Relaxed point defects in K2Sn2O3 (P42/nnm)

Each is one defect in a periodic cell, named by the atoms that it adds and removes. Nearby atoms may have rearranged, and its site needn't be the most stable one. Unless it was free, the lattice is the bulk crystal's, which may come from another functional.

One K vacancy (K31O48Sn32, charge -1), relaxed in r2SCAN:
111
Lattice="8.3701 8.3701 -8.5032 8.3701 -8.3701 -8.5032 -8.3701 8.3701 -8.5032" pbc="T T T"
Sn 6.241 6.245 -21.424
O 10.364 4.188 -21.256
O 4.187 10.369 -21.255
O 6.386 4.189 -21.245
O 4.189 6.378 -21.241
K 4.2 4.2 -19.3
K 8.368 4.195 -19.149
K 4.195 8.366 -19.143
Sn 6.327 2.056 -17.098
Sn 2.055 6.323 -17.098
Sn 10.419 6.319 -17.086
O 6.196 0.006 -17.007
Sn 2.047 2.051 -16.955
O 8.375 2.19 -17.009
O 0.007 6.204 -17.005
O 8.372 6.187 -17.005
O 2.197 8.373 -17.007
O 6.182 8.369 -17.006
Sn 10.42 2.045 -16.92
Sn 6.327 6.322 -16.918
Sn 2.044 10.42 -16.918
K 8.371 0.001 -15.033
K 0.002 8.37 -15.033
K 4.136 0.008 -14.908
K 12.606 -0.005 -14.909
O 10.463 2.091 -14.882
O 2.246 2.235 -14.94
K 0.007 4.135 -14.9
K 8.381 4.185 -14.87
O -2.089 6.278 -14.881
O 6.287 6.286 -14.88
K 4.186 8.38 -14.873
O 2.092 10.462 -14.88
K -0.004 12.606 -14.903
K 4.201 4.2 -14.745
Sn 2.13 2.127 -12.917
O 6.373 -4.176 -12.758
Sn 6.229 -2.128 -12.843
O 4.187 -1.997 -12.751
Sn 10.516 2.132 -12.842
O 6.377 4.185 -12.761
O 10.372 4.18 -12.76
Sn -2.132 6.23 -12.84
Sn 6.232 6.234 -12.837
O -4.177 6.365 -12.758
O 4.186 6.37 -12.762
O 4.181 10.38 -12.759
Sn 2.135 10.515 -12.841
Sn 2.132 -2.124 -12.667
Sn 10.519 -2.132 -12.676
O 4.183 1.994 -12.736
Sn -2.128 2.128 -12.667
Sn 6.223 2.135 -12.675
O -1.991 4.186 -12.748
O 1.988 4.184 -12.744
Sn 2.138 6.227 -12.675
Sn -2.135 10.516 -12.675
K 4.183 -4.179 -10.773
K -4.18 4.181 -10.773
K 4.174 4.173 -10.795
O 6.226 -6.221 -10.59
K 8.362 -4.17 -10.634
O 2.1 -2.098 -10.617
O 10.458 -2.079 -10.635
K 4.178 0.005 -10.639
O -2.098 2.098 -10.617
O 6.284 2.08 -10.634
K 0.006 4.176 -10.645
K 8.383 4.173 -10.636
O -6.22 6.221 -10.588
O 2.082 6.282 -10.634
K -4.17 8.362 -10.632
K 4.174 8.383 -10.634
O -2.079 10.461 -10.634
K 0.001 0 -10.513
K 8.372 0.001 -10.48
K 0.001 8.372 -10.481
O 8.392 -6.104 -8.604
Sn -2.046 2.048 -8.583
Sn 6.32 2.046 -8.594
O 8.349 6.108 -8.609
Sn 2.046 6.316 -8.595
O 6.108 8.347 -8.611
O -6.108 8.395 -8.613
Sn 6.371 -6.369 -8.538
O 2.191 -0.001 -8.5
O 6.177 -0.005 -8.506
O 0.001 2.182 -8.502
O 8.367 2.167 -8.502
O -0.003 6.182 -8.507
Sn 6.324 6.32 -8.455
Sn -6.371 6.371 -8.537
O 2.177 8.366 -8.503
Sn 6.33 -2.051 -8.415
Sn 2.046 2.046 -8.414
Sn -2.047 6.326 -8.417
K 0.001 0 -6.52
K 4.186 -0.01 -6.37
O 2.085 2.084 -6.376
K -0.007 4.185 -6.369
O 6.125 6.13 -6.441
O -2.091 6.281 -6.38
K 4.195 -4.192 -6.213
K -4.192 4.194 -6.214
K 4.171 4.17 -6.243
O 4.188 2.003 -4.259
Sn 2.141 2.141 -4.333
O 1.995 4.189 -4.261
Sn 2.148 -2.142 -4.12
Sn -2.143 2.146 -4.122
K 0.001 0.002 -1.912
